Relaxed crystal structures

TiO2 (I4/mmm), relaxed in r2SCANh:
{"group": "I4/mmm", "cell": {"a": 8.669, "c": 3.753}, "sites": [["Ti", "8i", 0.291, 0, 0], ["O", "8h", 0.1601, 0.1601, 0], ["O", "8j", 0.1511, 0.5, 0]]}

TiO2 (C2/m), relaxed in r2SCANh:
{"group": "C2/m", "cell": {"a": 9.558, "b": 3.735, "c": 8.85, "beta": 114.93}, "sites": [["Ti", "4i", 0.073, 0, 0.1682], ["Ti", "4i", 0.833, 0, 0.4188], ["O", "4i", 0.1203, 0, -0.0134], ["O", "4i", 0.6382, 0, 0.2234], ["O", "4i", 0.2842, 0, 0.4185], ["O", "4i", 0.9899, 0, 0.3557]]}
